Relaxed structures: amorphous Si86Al14 oxynitride with 86% N

A learned potential made each cell by melting and quenching, and DFT then relaxed it at 0 K.

A cell of the glass, with its volume free (Al6N50O8Si37), relaxed in r2SCAN+rVV10:
101
Lattice="10.3884 0 0 0 10.3884 0 0 0 10.3884" pbc="T T T"
N 8.12 0.768 0.04
Si 9.609 6.641 0.219
Si 6.746 1.801 0.456
N 10.239 4.996 0.457
N 5.495 0.622 0.71
Si 9.678 0.804 0.78
N 6.466 8.189 0.806
O 7.211 5.379 0.857
Si 3.868 1.093 1.019
O 2.927 4.689 1.249
N 3.781 7.356 1.348
N 2.999 10.097 1.507
O 9.07 7.337 1.599
N 9.779 2.222 1.668
N 10.283 9.851 1.737
Si 10.075 3.888 1.846
N 6.532 2.809 1.903
Si 6.897 4.467 2.121
Al 3.662 5.792 2.317
Si 1.495 10.011 2.335
N 3.896 2.183 2.368
Si 3.581 8.682 2.362
Si 6.562 8.311 2.545
Si 9.291 8.704 2.478
N 7.784 9.513 2.707
N 8.65 4.453 2.792
N 5.476 5.238 2.896
N 0.951 3.575 3.148
O 1.247 0.972 3.204
Si 5.37 2.294 3.233
N 2.084 8.722 3.26
Al 2.402 2.295 3.368
N 5.012 8.659 3.38
Al 10.082 1.86 3.591
N 2.173 6.127 3.644
O 5.88 0.826 3.706
N 7.299 7.15 3.723
Si 7.271 0.083 4.039
N 9.881 8.15 4.033
Si 1.217 7.604 4.139
Si 8.797 5.058 4.328
Si 6.127 6.015 4.254
N 8.493 1.142 4.411
Si 1.404 4.695 4.361
N 5.281 3.095 4.899
Si 8.313 8.002 4.988
N 2.838 1.844 5.105
N 7.286 5.024 5.059
N 10.289 5.257 5.062
Si 5.288 8.529 5.16
Al 3.201 6.201 5.316
N 6.966 9.243 5.259
N 4.989 6.746 5.375
N 0.098 2.062 5.493
N 2.743 4.442 5.508
Si 3.756 3.033 5.84
N 1.779 7.405 5.83
Si 8.905 1.702 5.948
Si 6.52 3.776 5.896
O 1.539 10.04 5.886
Si 1.517 1.299 5.986
N 8.912 7.31 6.443
N 7.798 2.889 6.546
Al 0.122 6.39 6.517
N 4.196 9.05 6.523
Si 2.344 8.872 6.657
N 5.833 4.482 7.292
N 6.523 7.791 7.523
N 4.041 2.611 7.558
N 8.884 1.102 7.703
N 1.528 1.546 7.693
Al 5.695 6.202 7.682
Si 5.342 9 7.894
Si 8.195 7.68 7.971
Si 8.119 2.712 8.222
N 0.478 5.798 8.195
N 1.616 8.594 8.191
Si 0.049 1.575 8.501
Si 5.296 3.393 8.486
Si 2.717 2.304 8.641
N 9.057 9.054 8.587
N 6.416 10.115 8.687
Si 8.069 0.004 8.835
N 9.695 3.132 8.794
Si 1.47 7.008 8.941
N 6.725 2.688 9.248
Si 0.349 4.417 9.233
Si 0.291 9.158 9.22
N 1.896 3.678 9.316
N 2.922 6.263 9.341
N 8.288 6.674 9.408
N 4.43 8.824 9.383
N 5.433 6.322 9.501
N 0.285 0.448 9.772
O 4.486 3.916 9.778
O 3.225 1.518 9.972
Si 3.062 4.669 10.057
Si 4.13 7.268 10.07
N 0.489 7.712 10.168
Si 5.756 9.55 10.243
Si 6.831 6.661 10.331

A cell of the glass, with its volume free (Al6N50O8Si37), relaxed in r2SCAN+rVV10:
101
Lattice="10.3951 0 0 0 10.3951 0 0 0 10.3951" pbc="T T T"
Si 6.786 3.425 0.126
N 1.564 8.98 0.14
Si 2.869 10.284 0.221
Si 1.087 2.581 0.293
Si 9.891 6.521 0.251
N 6.453 5.116 0.358
Al 2.368 5.503 0.416
N 1.534 0.943 0.604
N 2.428 3.645 0.618
Si 4.722 7.727 0.552
Si 0.287 10.151 0.759
N 4.164 9.385 0.916
N 0.913 6.433 1.095
O 8.713 7.164 1.129
Si 5.854 9.828 1.136
O 10.099 2.584 1.217
Si 4.032 3.114 1.213
N 6.277 8.159 1.185
N 3.762 6.524 1.273
N 7.482 3.206 1.705
Si 1.295 7.944 1.698
Si 6.435 4.719 2.045
Si 7.481 7.407 2.117
N 3.781 1.698 2.166
N 0.253 9.217 2.183
Si 8.888 2.385 2.345
N 4.858 4.152 2.316
N 6.232 0.114 2.672
Si 3.5 6.592 2.908
N 8.909 0.553 3.05
N 6.961 6.011 3.011
N 2.153 7.552 3.104
Si 5.038 1.151 3.255
Si 2.699 1.77 3.598
N 7.881 8.275 3.554
Si 0.076 10.174 3.578
N 1.103 1.209 3.666
Si 7.601 9.988 3.683
N 9.358 3.067 3.799
Al 4.418 4.035 4.113
O 5.643 2.382 4.215
N 2.705 3.366 4.186
N 3.825 0.558 4.272
N 4.169 5.912 4.251
Si 7.401 6.823 4.54
Si 0.149 2.223 4.682
Si 1.688 7.743 4.772
N 0.626 9.124 4.921
N 3.294 8.241 5.236
Al 8.814 3.94 5.271
N 8.55 5.729 5.259
Al 1.85 4.477 5.387
N 1.073 6.258 5.435
N 7.318 10.298 5.402
Si 4.492 7.03 5.534
Si 3.645 9.878 5.517
N 6.162 7.464 5.577
N 10.009 0.949 5.782
N 0.32 3.441 5.871
Al 5.799 2.39 5.986
O 4.889 3.919 5.975
Si 8.375 0.969 6.161
N 7.718 2.676 6.208
Si 9.926 6.149 6.224
Si 0.793 10.178 6.31
N 2.418 0.207 6.506
Al 6.447 9.038 6.597
O 9.398 7.587 6.796
N 4.765 9.733 6.845
N 3.937 6.28 6.941
N 2.472 3.992 7.189
Si 4.054 4.613 7.265
Si 0.838 3.651 7.567
N 9.987 4.962 7.623
N 5.806 1.841 7.779
Si 3.37 9.96 7.811
Si 7.392 2.413 7.899
N 8.419 0.993 7.988
N 0.373 9.941 7.989
Si 8.585 7.587 8.223
N 2.576 8.444 8.209
N 7.534 8.893 8.2
Si 3.479 7.012 8.394
O 5.205 4.662 8.453
N 7.654 6.152 8.549
Si 10.063 0.946 8.721
Si 8.763 4.848 8.82
N 0.503 2.479 8.907
Si 0.991 8.569 8.903
N 7.813 3.425 9.126
N 3.635 0.54 9.197
Si 6.055 5.861 9.25
O 2.49 6.006 9.172
Si 7.83 10.184 9.239
Si 5.178 1.327 9.294
N 4.951 7.215 9.322
N 10.008 7.576 9.265
N 9.354 0.134 10.135
N 6.417 0.273 10.086
O 9.536 5 10.24
N 5.212 2.646 10.386

A cell of the glass, with its volume free (Al6N50O8Si37), relaxed in r2SCAN+rVV10:
101
Lattice="10.306 0 0 0 10.306 0 0 0 10.306" pbc="T T T"
N 9.86 1.068 0.042
Si 4.441 5.332 0.099
N 8.417 4.353 0.437
N 5.574 4.179 0.608
Al 4.916 0.391 0.95
Al 1.572 4.767 1.201
N 4.093 6.689 1.167
N 6.729 0.479 1.263
N 1.242 7.803 1.437
Si 10.266 1.886 1.527
N 8.763 8.565 1.576
N 0.312 3.568 1.787
O 8.696 2.021 2.082
Si 9.114 4.477 2.054
O 9.484 6.068 2.06
Si 5.503 3.978 2.304
Si 10.027 7.595 2.263
Al 7.254 9.25 2.329
Si 7.289 1.409 2.6
Si 5.055 6.839 2.606
N 5.657 8.431 2.618
N 0.91 0.988 2.712
O 2.121 5.646 2.673
N 4.108 0.679 2.826
N 3.939 3.524 2.915
Si 2.116 7.407 2.913
N 6.198 2.589 3
N 6.028 5.462 2.958
N 2.901 8.938 3.068
Si 2.351 0.219 3.277
Si 4.519 9.336 3.503
N 8.262 4.341 3.569
N 7.377 0.176 3.73
Si 4.661 2.127 3.652
Al 3.314 4.966 3.839
N 0.597 7.553 3.786
N 3.928 6.768 3.995
Si 0.322 0.878 4.378
Si 6.881 5.154 4.557
Si 9.165 3.628 4.826
N 9.834 9.732 4.825
N 9.305 1.875 4.927
N 1.901 0.537 4.98
Si 8.368 0.232 5.077
N 0.232 4.675 5.193
N 6.515 6.837 5.192
N 4.783 9.224 5.212
Si 0.161 8.207 5.277
N 4.63 1.788 5.36
O 5.758 4.203 5.4
Si 4.818 7.431 5.391
N 3.184 4.247 5.487
Si 1.646 4.308 6.045
N 8.197 4.532 6.009
N 9.233 7.217 6.034
Si 4.51 3.392 6.108
Si 7.595 7.796 6.156
Si 4.641 0.288 6.301
N 7.702 9.551 6.281
Si 9.72 5.628 6.419
N 1.492 8.389 6.413
O 1.237 2.782 6.473
Si 1.774 10.1 6.587
O 3.938 7.097 6.72
N 1.572 5.68 7.169
Si 2.412 7.194 7.314
N 3.28 0.024 7.397
N 5.799 0.489 7.612
Si 8.272 4.001 7.638
N 6.705 7.811 7.625
N 0.554 0.482 7.674
Si 0.436 2.18 7.755
O 9.113 2.574 7.757
N 4.42 3.07 7.84
Si 6.995 9.534 7.842
N 9.579 5.05 8.115
N 6.969 4.762 8.483
Si 5.478 1.874 8.595
Si 6.688 6.511 8.725
Al 1.225 4.807 8.776
N 1.457 2.949 8.917
Si 3.414 0.022 9.13
N 2.571 7.533 9.07
Si 3.163 2.997 9.167
N 5.092 6.453 9.267
N 7.817 9.688 9.292
N 6.919 2.288 9.387
Si 0.424 10.261 9.354
N 10.277 8.593 9.481
N 8.078 6.892 9.718
N 4.121 1.55 9.784
Si 9.179 5.59 9.771
O 1.976 0.006 9.87
Si 6.961 3.878 9.982
Si 4.094 7.686 9.975
N 2.983 4.472 10.109
Si 1.159 7.521 10.092
Si 8.669 8.454 10.111
N 4.445 9.325 10.075
Al 7.961 0.964 10.186
N 0.572 5.837 10.153

A cell of the glass, with its volume free (Al6N50O8Si37), relaxed in r2SCAN+rVV10:
101
Lattice="10.5652 0 0 0 10.5652 0 0 0 10.5652" pbc="T T T"
N 6.621 0.385 0.025
N 2.493 4.173 0.101
N 7.649 6.428 0.082
N 3.827 9.623 0.226
Si 2.891 0.487 0.439
N 10.457 3.098 0.825
N 0.545 8.73 0.793
Al 3.391 5.5 0.925
Si 3.965 8.051 0.894
Si 9.518 1.688 0.986
Si 6.348 6.474 1.227
Si 6.56 1.382 1.462
N 5.117 5.323 1.537
Al 8.794 6.037 1.512
N 5.63 8.078 1.505
N 8.377 9.342 1.463
O 8.034 1.985 1.592
N 0.134 5.938 1.736
N 5.371 2.521 1.789
Si 0.917 7.434 1.949
N 2.751 0.929 2.031
Si 10.057 9.537 2.011
N 2.721 7.216 2.131
N 10.252 0.692 2.23
Si 10.385 4.239 2.192
Si 6.818 9.221 2.288
O 6.173 0.14 2.439
N 8.752 4.408 2.453
Si 3.971 2.033 2.611
Si 5.177 4.067 2.673
N 7.274 6.419 2.701
N 3.534 3.621 3.127
N 0.143 8.482 3.236
N 0.525 3.288 3.409
Si 0.003 1.665 3.624
Si 2.748 0.186 3.651
Si 7.793 5.044 3.665
O 2.833 9.17 3.836
Al 6.066 7.195 3.906
N 6.949 8.777 3.892
N 4.147 1.054 3.987
N 6.293 4.185 3.987
Si 2.887 7.501 3.955
Al 2.126 3.208 4.25
N 1.496 1.114 4.458
N 4.333 6.891 4.508
N 9.598 1.254 5.02
N 1.572 6.97 5.002
Si 0.311 8.194 4.973
N 6.895 0.827 5.137
N 8.312 5.658 5.126
Si 6.636 9.702 5.215
Si 5.181 1.049 5.294
Si 6.165 3.774 5.688
O 6.385 7.069 5.729
O 9.463 7.889 5.684
Si 0.447 0.615 5.788
N 4.99 9.939 5.753
Si 8.153 1.597 6.001
N 4.996 2.525 6.038
N 2.256 3.707 6.016
N 0.89 9.534 6.009
Si 8.092 7.051 6.108
Si 4.842 6.609 6.157
N 7.69 3.227 6.327
Al 1.475 5.538 6.282
N 5.018 4.919 6.495
O 7.43 9.01 6.514
N 10.498 4.556 6.557
Si 3.874 3.612 6.712
Al 8.732 4.748 6.666
Si 0.74 3.245 7.176
N 0.426 1.519 7.296
N 4.186 7.744 7.344
Si 4.411 9.484 7.254
N 8.374 0.659 7.531
Si 1.516 9.486 7.644
N 8.149 6.378 7.681
N 3.002 10.489 7.734
N 2.611 5.634 7.908
Si 7.352 9.854 7.921
N 3.473 3.006 8.252
N 5.646 9.972 8.347
Si 9.851 0.668 8.465
Si 3.158 7.08 8.62
N 1.825 8.127 8.647
N 0.157 9.807 8.627
Si 3.02 1.424 8.672
N 0.927 3.599 8.817
Si 2.482 4.315 8.943
Si 8.336 7.128 9.206
N 7.985 8.919 9.204
O 9.957 7.182 9.535
Si 0.424 8.431 9.634
O 4.207 1.189 9.924
Si 5.193 10.398 9.914
N 1.827 1.362 9.986
N 9.294 0.776 10.131
N 3.725 6.879 10.239
Si 1.225 2.994 10.38
Si 8.114 10.067 10.474

A cell of the glass, with its volume free (Al6N50O8Si37), relaxed in r2SCAN+rVV10:
101
Lattice="10.3407 0 0 0 10.3407 0 0 0 10.3407" pbc="T T T"
N 8.075 1.243 0.041
N 0.65 2.286 0.066
N 2.365 6.489 0.06
Si 10.182 9.306 0.169
Si 8.311 5.255 0.388
Si 1.146 0.839 0.811
Si 3.638 5.3 0.818
N 8.83 3.704 0.875
Si 0.746 6.452 0.901
Si 6.46 7.527 1.046
Al 4.018 0.402 1.11
N 2.437 4.04 1.132
N 7.421 9.011 1.056
N 5.981 3.272 1.175
N 0.677 8.104 1.178
Si 6.93 1.79 1.362
N 7.545 6.297 1.519
N 10.161 0.035 1.618
N 5.676 0.701 1.692
N 2.488 1.024 1.89
N 4.634 5.581 2.19
N 5.382 8.245 2.242
Si 6.39 9.617 2.287
O 0.943 5.779 2.351
Si 8.673 3.43 2.585
Si 1.442 4.215 2.591
Si 5.772 4.263 2.621
Si 0.36 9.097 2.613
N 7.936 1.905 2.755
N 10.277 3.51 3.152
N 7.404 4.384 3.286
Al 7.715 6.149 3.398
Al 4.708 7.047 3.444
O 9.558 8.326 3.458
N 1.789 9.332 3.544
Si 2.283 0.717 3.606
N 7.19 9.928 3.759
N 2.192 3.775 4.084
N 5.062 3.874 4.129
Si 7.602 1.194 4.259
O 6.474 7.199 4.322
N 3.658 1.302 4.549
N 1.013 1.328 4.574
Si 0.677 2.995 4.612
Si 3.628 3.142 4.73
N 8.934 6.154 4.75
N 3.536 7.393 4.801
Si 2.112 8.268 4.851
Si 6.782 8.761 4.937
Si 9.459 7.744 4.993
N 6.265 1.767 5.216
N 8.838 1.415 5.493
Si 4.942 0.714 5.596
Si 5.887 3.401 5.582
N 0.673 7.652 5.615
N 5.404 9.417 5.629
N 8.266 8.728 5.862
N 0.021 3.924 6.025
Si 9.123 5.138 6.041
Al 1.375 0.644 6.274
Al 4.085 8.384 6.306
N 4.266 3.399 6.388
N 2.422 9.294 6.363
N 7.479 3.956 6.506
Si 8.761 10.27 6.541
Si 8.357 2.36 6.929
Si 0.964 8.593 7.042
N 1.853 2.189 7.14
N 0.004 9.994 7.054
N 4.574 0.974 7.316
N 7.627 0.908 7.533
O 5.904 5.894 7.455
Si 3.515 2.333 7.604
Si 0.642 3.332 7.565
N 8.813 6.051 7.555
Si 7.324 5.213 7.832
O 3.325 6.151 7.868
O 4.569 8.089 7.962
Si 6.061 1.017 8.206
N 9.449 2.799 8.247
N 0.902 7.407 8.358
Si 4.837 6.331 8.646
N 1.392 4.401 8.724
Si 1.971 6.012 8.705
Si 9.552 7.116 8.801
O 5.937 2.533 8.897
N 6.212 9.978 9.156
O 3.269 2.505 9.281
N 7.255 4.771 9.44
N 8.994 8.741 9.36
Si 5.029 8.82 9.372
N 4.547 4.914 9.743
N 1.218 10.035 9.831
Si 5.855 3.83 9.915
N 5.664 7.313 9.885
Si 9.291 2.474 10.009
Si 1.972 3.294 9.985
Si 7.7 9.866 9.969
N 9.756 6.086 10.19
Al 2.226 8.545 10.274
N 3.788 9.393 10.305

A cell of the glass, with its volume free (Al6N50O8Si37), relaxed in r2SCAN+rVV10:
101
Lattice="10.3292 0 0 0 10.3292 0 0 0 10.3292" pbc="T T T"
N 0.323 1.01 0.466
Si 3.25 2.608 0.541
N 1.336 5.965 0.516
Si 4.963 6.718 0.513
Si 8.006 7.622 0.527
Si 2.601 4.899 0.593
Si 1.797 10.253 0.578
N 7.753 0.967 0.831
Si 0.332 2.856 0.847
N 9.626 7.415 0.778
O 4.25 8.081 0.922
Si 6.39 10.139 1.097
N 1.873 3.424 1.227
N 6.656 6.455 1.228
N 4.114 5.464 1.37
Si 7.364 4.845 1.482
N 7.224 8.763 1.527
Si 0.01 6.079 1.579
Si 9.306 1.017 1.703
N 4.457 2.882 1.77
N 8.934 5.112 1.946
N 5.034 0.017 2.037
N 1.98 9.615 2.16
N 9.808 2.6 2.321
Al 3.743 8.735 2.481
Si 4.779 4.409 2.604
Si 4.647 1.488 2.704
Si 6.736 7.585 2.707
N 6.526 4.118 2.807
N 9.604 10.275 2.993
N 0.379 5.986 3.251
O 3.194 1.387 3.392
N 5.32 7.814 3.539
Si 0.877 9.716 3.459
Si 9.01 5.772 3.563
N 7.988 7.088 3.714
N 2.811 7.432 3.678
N 5.69 1.803 4.025
Si 9.613 3.03 4.023
Si 6.903 2.972 4.118
Si 1.31 6.977 4.24
N 8.278 1.978 4.276
N 4.443 5.093 4.271
O 0.4 8.354 4.293
Si 8.613 0.256 4.377
Si 4.2 6.88 4.4
N 8.736 4.479 4.682
N 7.189 9.659 4.684
N 1.501 0.229 4.861
Si 3.02 0.919 4.907
Si 5.936 0.429 4.992
O 0.539 3.007 5.051
Al 7.232 7.727 5.322
N 4.366 10.181 5.316
O 2.904 2.261 5.828
Si 5.342 4.944 5.758
N 9.347 0.053 5.865
N 6.478 3.536 5.908
N 6.649 6.038 5.852
N 0.968 6.437 5.863
Si 7.771 4.799 6.119
N 4.234 7.363 6.143
Si 0.612 0.144 6.321
Si 1.447 2.787 6.403
O 6.573 0.981 6.495
Si 4.578 9.002 6.546
Si 0.073 7.717 6.598
N 8.686 7.766 6.612
Al 7.943 9.804 6.85
N 6.27 8.82 7.079
N 1.026 9.01 7.092
N 4.489 4.92 7.248
Si 6.124 2.373 7.264
N 0.844 1.497 7.374
N 1.913 4.133 7.36
Si 1.406 5.788 7.403
Si 4.174 6.543 7.713
N 8.287 4.96 7.778
N 4.565 2.229 7.94
N 3.704 9.487 7.926
Si 8.628 6.698 8.028
Si 3.592 3.692 8.053
N 0.036 6.686 8.231
N 2.552 6.848 8.197
Si 2.265 8.663 8.25
N 7.292 2.419 8.526
O 8.696 0.244 8.562
Si 6.218 8.388 8.729
Al 4.244 0.609 8.929
Al 10.192 1.412 8.918
Si 8.257 3.752 9.084
N 5.163 7.043 9.081
N 7.761 7.698 9.168
Si 7.472 0.941 9.449
N 6.071 10.124 9.57
N 9.727 3.102 9.689
N 3.392 3.924 9.698
N 1.585 9.003 9.756
Al 0.697 7.404 9.905
N 3.058 1.021 10.298
O 7.318 4.311 10.292
